Relaxed structures from a DFT study of the perfect 60° dislocation in AlSb (F-43m)

They can include metastable forms and reference structures, such as a clean host or a free molecule. Learned potentials proposed many of the starting structures, and made any amorphous part.

A clean dipole's atoms and cell (144 Al and 144 Sb atoms), relaxed in r2SCAN:
288
Lattice="20.3987 -21.4824 -0.9445 24.9518 21.4824 0.7136 0 0 8.7394" pbc="T T T"
Sb 19.595 -0.473 -0.094
Sb 27.124 -0.489 -0.059
Al 29.566 0.509 -0.107
Al 19.954 -3.137 0.138
Al 14.498 0.422 0.052
Sb 22.386 -18.412 0.227
Sb 25.062 -4.062 0.159
Sb 17.476 -4.043 0.217
Al 27.583 -3.146 0.18
Al 17.426 -17.458 0.291
Sb 25.176 -14.847 0.291
Al 27.747 -13.965 0.322
Al 20.135 -13.887 0.316
Sb 20.19 -11.203 0.338
Sb 27.814 -11.241 0.334
Al 22.717 -10.326 0.31
Sb 22.674 -7.637 0.273
Al 17.632 -6.714 0.31
Al 25.198 -6.75 0.268
Sb 17.61 -14.78 0.365
Al 15.21 -10.283 0.408
Al 30.353 -10.287 0.429
Sb 15.151 -7.633 0.401
Sb 30.386 -7.549 0.362
Sb 33.009 -3.76 0.368
Sb 12.703 -11.13 0.518
Al 32.93 -6.533 0.451
Al 12.527 -3.28 0.534
Al 10.149 -6.805 0.598
Sb 7.668 -7.698 0.733
Sb 10.078 -4.174 0.655
Al 35.741 -2.986 0.695
Al 9.887 0.409 0.686
Al 5.367 -3.29 0.9
Sb 43.995 -0.494 0.864
Al 39.11 0.501 0.918
Sb 12.265 -0.668 1.046
Sb 36.484 -0.37 0.982
Al 1.235 0.447 1.069
Sb 39.847 3.119 1.055
Sb 5.943 -0.701 1.206
Sb 9.956 3.057 1.201
Al 4.62 3.928 1.171
Al 35.158 4.308 1.221
Al 37.669 7.715 1.178
Sb 32.717 3.349 1.321
Sb 35.16 6.918 1.29
Al 32.636 11.165 1.384
Al 12.566 3.91 1.542
Sb 12.512 6.627 1.493
Al 30.176 7.656 1.473
Sb 15.035 10.313 1.508
Sb 30.135 10.293 1.49
Sb 27.716 6.694 1.615
Al 15.047 7.592 1.582
Sb 22.645 10.254 1.629
Al 25.157 11.141 1.6
Al 17.586 11.194 1.597
Sb 25.184 13.806 1.628
Sb 17.646 13.894 1.598
Al 27.691 14.695 1.575
Al 20.21 14.758 1.644
Al 27.846 4.035 1.691
Sb 20.194 6.698 1.675
Al 22.707 7.581 1.671
Sb 27.81 17.346 1.663
Sb 20.419 17.44 1.705
Al 22.995 18.348 1.709
Sb 17.858 3.114 1.761
Sb 25.399 3.082 1.795
Al 20.364 4.021 1.786
Sb 23.339 -0.493 2.109
Sb 30.905 -0.4 2.124
Al 25.816 0.433 2.084
Al 18.382 0.472 2.086
Sb 15.95 -0.479 2.178
Sb 21.232 -4.05 2.344
Al 23.735 -3.158 2.316
Al 21.178 -17.49 2.428
Al 21.392 -6.73 2.448
Sb 28.969 -3.998 2.403
Al 16.233 -3.15 2.41
Al 33.093 1.004 2.446
Sb 18.608 -18.399 2.458
Sb 21.37 -14.804 2.49
Al 23.925 -13.934 2.483
Sb 23.987 -11.235 2.494
Al 18.945 -10.285 2.524
Al 26.526 -10.34 2.511
Sb 18.884 -7.61 2.501
Sb 26.511 -7.635 2.465
Al 29.042 -6.7 2.522
Al 31.523 -3.033 2.488
Al 16.416 -13.826 2.556
Sb 16.437 -11.161 2.596
Sb 31.622 -11.229 2.638
Al 13.921 -6.844 2.63
Sb 13.841 -4.218 2.618
Al 11.446 -10.29 2.723
Sb 34.201 -7.499 2.666
Sb 11.408 -7.655 2.76
Al 36.787 -6.662 2.833
Al 8.873 -3.236 2.842
Sb 8.561 -0.574 2.757
Sb 36.975 -3.96 2.886
Al 39.616 -3.102 2.953
Sb 6.464 -4.26 3.062
Sb 40.264 -0.467 3.087
Al 42.876 0.456 3.078
Al 35.503 0.804 3.207
Sb 2.288 -0.504 3.281
Al 4.859 0.385 3.342
Al 38.769 4.149 3.255
Sb 38.861 6.798 3.346
Sb 5.841 2.981 3.362
Sb 36.274 3.341 3.379
Al 8.531 3.849 3.38
Al 31.461 4.198 3.533
Sb 8.612 6.582 3.462
Al 33.918 7.73 3.495
Sb 31.437 6.827 3.641
Al 11.18 7.513 3.642
Sb 33.888 10.35 3.553
Al 28.885 11.144 3.692
Al 13.751 11.239 3.671
Sb 28.887 13.782 3.744
Al 31.396 14.614 3.658
Sb 13.998 3.064 3.8
Sb 16.373 6.71 3.792
Al 18.906 7.599 3.845
Al 26.458 7.579 3.804
Sb 26.393 10.237 3.779
Sb 18.86 10.288 3.792
Al 21.395 11.164 3.814
Sb 21.446 13.845 3.827
Al 23.979 14.737 3.821
Sb 29.095 3.129 3.879
Al 16.518 4.018 3.903
Sb 23.968 6.672 3.862
Sb 24.166 17.412 3.887
Al 26.701 18.335 3.862
Sb 12.246 -0.702 4.008
Sb 21.651 3.096 4
Al 24.136 4.003 3.966
Sb 19.585 -0.468 4.332
Sb 27.126 -0.49 4.303
Al 22.064 0.44 4.277
Al 14.594 0.455 4.277
Al 29.567 0.508 4.259
Sb 25.061 -4.063 4.523
Al 19.957 -3.134 4.521
Al 27.582 -3.146 4.547
Sb 22.385 -18.413 4.613
Sb 22.675 -7.638 4.635
Al 25.198 -6.751 4.634
Sb 17.48 -4.041 4.612
Al 17.426 -17.458 4.65
Sb 17.61 -14.78 4.722
Sb 25.174 -14.844 4.673
Al 27.745 -13.961 4.701
Al 20.135 -13.886 4.679
Sb 20.19 -11.203 4.7
Sb 27.813 -11.238 4.708
Al 22.717 -10.327 4.674
Sb 30.386 -7.548 4.733
Al 17.631 -6.713 4.694
Sb 33.009 -3.76 4.737
Al 12.528 -3.268 4.73
Al 15.211 -10.281 4.809
Al 30.353 -10.285 4.799
Sb 15.151 -7.63 4.837
Al 32.93 -6.532 4.82
Sb 12.704 -11.132 4.892
Al 10.146 -6.788 4.953
Sb 10.082 -4.151 4.996
Al 9.956 0.401 4.958
Sb 7.671 -7.694 5.115
Al 35.74 -2.987 5.062
Al 5.332 -3.244 5.252
Sb 44.008 -0.493 5.272
Sb 36.482 -0.37 5.347
Al 39.107 0.503 5.275
Sb 6.055 -0.719 5.374
Sb 39.847 3.119 5.42
Al 1.259 0.439 5.524
Sb 9.976 3.045 5.539
Al 4.618 3.933 5.558
Al 35.158 4.308 5.591
Al 37.67 7.713 5.552
Sb 32.718 3.346 5.691
Sb 35.159 6.917 5.659
Al 30.178 7.659 5.844
Al 32.639 11.168 5.761
Al 12.575 3.904 5.901
Sb 12.517 6.624 5.86
Sb 15.036 10.313 5.879
Sb 30.137 10.296 5.862
Al 27.684 14.691 5.945
Sb 20.188 6.689 6.046
Sb 27.719 6.697 5.985
Al 15.051 7.592 5.952
Al 22.702 7.575 6.042
Sb 22.641 10.249 6
Al 25.152 11.136 5.971
Al 17.587 11.196 5.967
Sb 25.179 13.8 5.997
Sb 17.648 13.896 5.968
Al 20.212 14.759 6.015
Sb 27.797 17.339 6.03
Sb 17.843 3.113 6.134
Al 27.849 4.038 6.06
Sb 20.424 17.441 6.079
Al 23.002 18.35 6.09
Sb 25.402 3.084 6.164
Al 20.357 4.01 6.16
Sb 23.371 -0.496 6.476
Sb 30.902 -0.399 6.495
Al 25.837 0.437 6.453
Al 18.236 0.457 6.466
Sb 15.744 -0.475 6.574
Sb 21.246 -4.056 6.714
Al 23.746 -3.162 6.687
Sb 18.595 -18.39 6.828
Al 21.165 -17.476 6.799
Sb 26.508 -7.631 6.836
Al 21.402 -6.736 6.817
Sb 28.967 -3.997 6.773
Al 16.193 -3.13 6.777
Al 33.095 1.001 6.818
Sb 21.362 -14.793 6.86
Al 16.424 -13.851 6.925
Al 23.917 -13.923 6.854
Sb 23.983 -11.226 6.864
Al 18.953 -10.294 6.893
Al 26.524 -10.335 6.882
Sb 18.897 -7.62 6.87
Al 29.04 -6.699 6.892
Al 31.522 -3.032 6.858
Sb 16.453 -11.194 6.966
Sb 31.625 -11.227 7.007
Sb 34.201 -7.498 7.035
Al 13.866 -6.702 7.002
Sb 13.731 -4.026 6.987
Al 11.451 -10.274 7.091
Sb 11.396 -7.633 7.125
Al 36.786 -6.661 7.202
Al 8.958 -3.196 7.221
Sb 8.939 -0.554 7.153
Sb 36.971 -3.959 7.255
Al 39.609 -3.102 7.321
Sb 6.508 -4.182 7.405
Al 42.83 0.469 7.444
Sb 40.236 -0.464 7.454
Al 5.169 0.333 7.611
Al 35.507 0.801 7.577
Al 38.771 4.142 7.625
Sb 2.477 -0.522 7.674
Sb 5.894 2.981 7.727
Sb 36.274 3.338 7.749
Al 8.564 3.839 7.738
Sb 38.863 6.791 7.716
Sb 8.627 6.576 7.827
Al 31.461 4.198 7.902
Al 33.921 7.729 7.864
Sb 33.896 10.349 7.923
Sb 31.439 6.827 8.01
Al 11.187 7.517 8.009
Al 13.752 11.242 8.04
Al 31.406 14.676 8.029
Sb 26.401 10.246 8.148
Al 28.893 11.161 8.061
Sb 28.904 13.804 8.113
Sb 13.956 3.026 8.179
Sb 29.094 3.129 8.249
Sb 16.361 6.69 8.165
Sb 23.973 6.676 8.231
Al 18.896 7.588 8.215
Al 26.463 7.586 8.173
Sb 18.855 10.281 8.162
Al 21.391 11.161 8.183
Sb 21.447 13.843 8.197
Al 23.982 14.737 8.191
Al 26.721 18.348 8.233
Al 16.49 3.99 8.277
Al 24.14 4.007 8.334
Sb 24.182 17.412 8.261
Sb 21.657 3.097 8.368
Al 22.07 0.439 8.617
